Relaxed surfaces of MnTiO4 (Cmmm)

Miller indices refer to the conventional cell with roughly a = 6.3 Å, b = 6.3 Å, c = 2.9 Å. A slab's termination, or an adsorbate's site, needn't be the most stable one. Unless it was free, the lattice is the bulk crystal's, which may come from another functional.

A (010) slab (4 Mn, 16 O and 4 Ti atoms), relaxed in r2SCAN:
24
Lattice="2.9089 0 0 0 6.3298 0 0 0 26.7166" pbc="T T F"
O 1.454 0 7.282
Mn 0 0 8.367
O 0 1.943 8.393
O 0 4.387 8.393
Ti 1.454 3.165 8.729
O 1.454 0 9.728
O 1.454 3.165 10.547
Ti 1.454 0 11.577
O 0 1.276 11.751
Mn 0 3.165 11.845
O 0 5.054 11.751
O 1.454 3.165 12.99
O 1.454 0 13.726
Mn 0 0 14.871
O 0 1.889 14.965
O 0 4.441 14.965
Ti 1.454 3.165 15.14
O 1.454 0 16.169
O 1.454 3.165 16.988
Ti 1.454 0 17.987
O 0 1.222 18.323
Mn 0 3.165 18.349
O 0 5.108 18.323
O 1.454 3.165 19.434

A (010) slab with OH added as an adsorbate (1 H, 8 Mn, 33 O and 8 Ti atoms), relaxed in r2SCAN with the first 34 atoms held:
50
Lattice="5.8178 0 0 0 6.3298 0 0 0 26.7166" pbc="T T F"
O 1.454 0 6.032
O 4.363 0 6.032
Mn 0 0 7.117
Mn 2.909 0 7.117
O 0 1.943 7.143
O 2.909 1.943 7.143
O 0 4.387 7.143
O 2.909 4.387 7.143
Ti 1.454 3.165 7.479
Ti 4.363 3.165 7.479
O 1.454 0 8.478
O 4.363 0 8.478
O 1.454 3.165 9.297
O 4.363 3.165 9.297
Ti 1.454 0 10.327
Ti 4.363 0 10.327
O 0 1.276 10.501
O 2.909 1.276 10.501
O 0 5.054 10.501
O 2.909 5.054 10.501
Mn 0 3.165 10.595
Mn 2.909 3.165 10.595
O 1.454 3.165 11.74
O 4.363 3.165 11.74
O 1.454 0 12.476
O 4.363 0 12.476
Mn 0 0 13.621
Mn 2.909 0 13.621
O 0 1.889 13.715
O 2.909 1.889 13.715
O 0 4.441 13.715
O 2.909 4.441 13.715
Ti 1.454 3.165 13.89
Ti 4.363 3.165 13.89
O 1.454 6.328 14.84
O 4.363 6.314 14.886
O 4.363 3.197 15.749
O 1.454 3.186 15.772
Ti 4.363 6.319 16.676
O 2.942 1.25 17.011
O 5.782 1.25 17.01
Mn 0.002 3.168 17.076
Mn 2.905 3.169 17.076
O 2.927 5.096 17.099
O 5.798 5.095 17.099
Ti 1.454 0.028 17.384
O 1.453 3.127 18.186
O 4.362 3.147 18.172
O 1.454 0.233 19.15
H 1.458 1.13 19.515

A (010) slab with OH added as an adsorbate (1 H, 8 Mn, 33 O and 8 Ti atoms, net moment 0.3 μB), relaxed in r2SCAN with the first 34 atoms held:
50
Lattice="5.8178 0 0 0 6.3298 0 0 0 26.7166" pbc="T T F"
O 1.454 0 6.032
O 4.363 0 6.032
Mn 0 0 7.117
Mn 2.909 0 7.117
O 0 1.943 7.143
O 2.909 1.943 7.143
O 0 4.387 7.143
O 2.909 4.387 7.143
Ti 1.454 3.165 7.479
Ti 4.363 3.165 7.479
O 1.454 0 8.478
O 4.363 0 8.478
O 1.454 3.165 9.297
O 4.363 3.165 9.297
Ti 1.454 0 10.327
Ti 4.363 0 10.327
O 0 1.276 10.501
O 2.909 1.276 10.501
O 0 5.054 10.501
O 2.909 5.054 10.501
Mn 0 3.165 10.595
Mn 2.909 3.165 10.595
O 1.454 3.165 11.74
O 4.363 3.165 11.74
O 1.454 0 12.476
O 4.363 0 12.476
Mn 0 0 13.621
Mn 2.909 0 13.621
O 0 1.889 13.715
O 2.909 1.889 13.715
O 0 4.441 13.715
O 2.909 4.441 13.715
Ti 1.454 3.165 13.89
Ti 4.363 3.165 13.89
O 1.457 0.002 14.945
O 4.362 0.005 14.944
O 1.465 3.153 15.817
O 4.353 3.155 15.794
Ti 4.365 0.005 16.743
Ti 1.456 6.327 16.741
O 0.004 1.22 17.115
O 2.91 1.223 17.126
Mn 2.973 3.172 17.095
Mn 5.771 3.167 17.065
O 2.914 5.104 17.109
O 5.816 5.102 17.085
O 4.382 3.184 18.233
O 1.433 3.098 18.366
O 1.405 4.14 19.348
H 0.57 3.921 19.794

A (010) slab (8 Mn, 32 O and 8 Ti atoms), relaxed in r2SCAN with the first 34 atoms held:
48
Lattice="5.8178 0 0 0 6.3298 0 0 0 26.7166" pbc="T T F"
O 1.454 0 6.032
O 4.363 0 6.032
Mn 0 0 7.117
Mn 2.909 0 7.117
O 0 1.943 7.143
O 2.909 1.943 7.143
O 0 4.387 7.143
O 2.909 4.387 7.143
Ti 1.454 3.165 7.479
Ti 4.363 3.165 7.479
O 1.454 0 8.478
O 4.363 0 8.478
O 1.454 3.165 9.297
O 4.363 3.165 9.297
Ti 1.454 0 10.327
Ti 4.363 0 10.327
O 0 1.276 10.501
O 2.909 1.276 10.501
O 0 5.054 10.501
O 2.909 5.054 10.501
Mn 0 3.165 10.595
Mn 2.909 3.165 10.595
O 1.454 3.165 11.74
O 4.363 3.165 11.74
O 1.454 0 12.476
O 4.363 0 12.476
Mn 0 0 13.621
Mn 2.909 0 13.621
O 0 1.889 13.715
O 2.909 1.889 13.715
O 0 4.441 13.715
O 2.909 4.441 13.715
Ti 1.454 3.165 13.89
Ti 4.363 3.165 13.89
O 1.454 0.002 14.919
O 4.363 6.327 14.919
O 1.455 3.159 15.739
O 4.364 3.172 15.74
Ti 1.455 0.013 16.736
Ti 4.364 6.313 16.737
O 2.915 1.22 17.07
O 5.813 1.221 17.071
Mn 0.001 3.162 17.099
Mn 2.909 3.162 17.099
O 0.006 5.105 17.075
O 2.904 5.105 17.075
O 1.455 3.156 18.186
O 4.363 3.164 18.183

A (010) slab (8 Mn, 32 O and 8 Ti atoms), relaxed in HSE06+D4 with the first 34 atoms held:
48
Lattice="5.8178 0 0 0 6.3298 0 0 0 26.7166" pbc="T T F"
O 1.454 0 6.032
O 4.363 0 6.032
Mn 0 0 7.117
Mn 2.909 0 7.117
O 0 1.943 7.143
O 2.909 1.943 7.143
O 0 4.387 7.143
O 2.909 4.387 7.143
Ti 1.454 3.165 7.479
Ti 4.363 3.165 7.479
O 1.454 0 8.478
O 4.363 0 8.478
O 1.454 3.165 9.297
O 4.363 3.165 9.297
Ti 1.454 0 10.327
Ti 4.363 0 10.327
O 0 1.276 10.501
O 2.909 1.276 10.501
O 0 5.054 10.501
O 2.909 5.054 10.501
Mn 0 3.165 10.595
Mn 2.909 3.165 10.595
O 1.454 3.165 11.74
O 4.363 3.165 11.74
O 1.454 0 12.476
O 4.363 0 12.476
Mn 0 0 13.621
Mn 2.909 0 13.621
O 0 1.889 13.715
O 2.909 1.889 13.715
O 0 4.441 13.715
O 2.909 4.441 13.715
Ti 1.454 3.165 13.89
Ti 4.363 3.165 13.89
O 1.454 0 14.903
O 4.363 0 14.903
O 1.454 3.165 15.716
O 4.363 3.165 15.716
Ti 1.454 0 16.706
Ti 4.363 0 16.706
O 0 1.215 17.032
O 2.909 1.215 17.032
O 0 5.115 17.032
O 2.909 5.115 17.032
Mn 0 3.165 17.062
Mn 2.909 3.165 17.062
O 1.454 3.165 18.136
O 4.363 3.165 18.136

A (010) slab with OH added as an adsorbate (1 H, 8 Mn, 33 O and 8 Ti atoms, net moment 1 μB), relaxed in HSE06+D4 with the first 34 atoms held:
50
Lattice="5.8178 0 0 0 6.3298 0 0 0 26.7166" pbc="T T F"
O 1.454 0 6.032
O 4.363 0 6.032
Mn 0 0 7.117
Mn 2.909 0 7.117
O 0 1.943 7.143
O 2.909 1.943 7.143
O 0 4.387 7.143
O 2.909 4.387 7.143
Ti 1.454 3.165 7.479
Ti 4.363 3.165 7.479
O 1.454 0 8.478
O 4.363 0 8.478
O 1.454 3.165 9.297
O 4.363 3.165 9.297
Ti 1.454 0 10.327
Ti 4.363 0 10.327
O 0 1.276 10.501
O 2.909 1.276 10.501
O 0 5.054 10.501
O 2.909 5.054 10.501
Mn 0 3.165 10.595
Mn 2.909 3.165 10.595
O 1.454 3.165 11.74
O 4.363 3.165 11.74
O 1.454 0 12.476
O 4.363 0 12.476
Mn 0 0 13.621
Mn 2.909 0 13.621
O 0 1.889 13.715
O 2.909 1.889 13.715
O 0 4.441 13.715
O 2.909 4.441 13.715
Ti 1.454 3.165 13.89
Ti 4.363 3.165 13.89
O 1.454 0 14.897
O 4.363 6.317 14.884
O 1.453 3.178 15.781
O 4.363 3.185 15.751
Ti 4.363 0.006 16.638
O 2.967 1.26 16.98
O 5.759 1.26 16.978
Mn 0.04 3.161 17.007
Mn 2.87 3.162 17.006
O 2.952 5.067 17.041
O 5.774 5.067 17.044
Ti 1.454 6.31 17.148
O 1.455 3.127 18.134
O 4.362 3.125 18.201
O 1.454 0.161 18.921
H 1.459 1.032 19.332
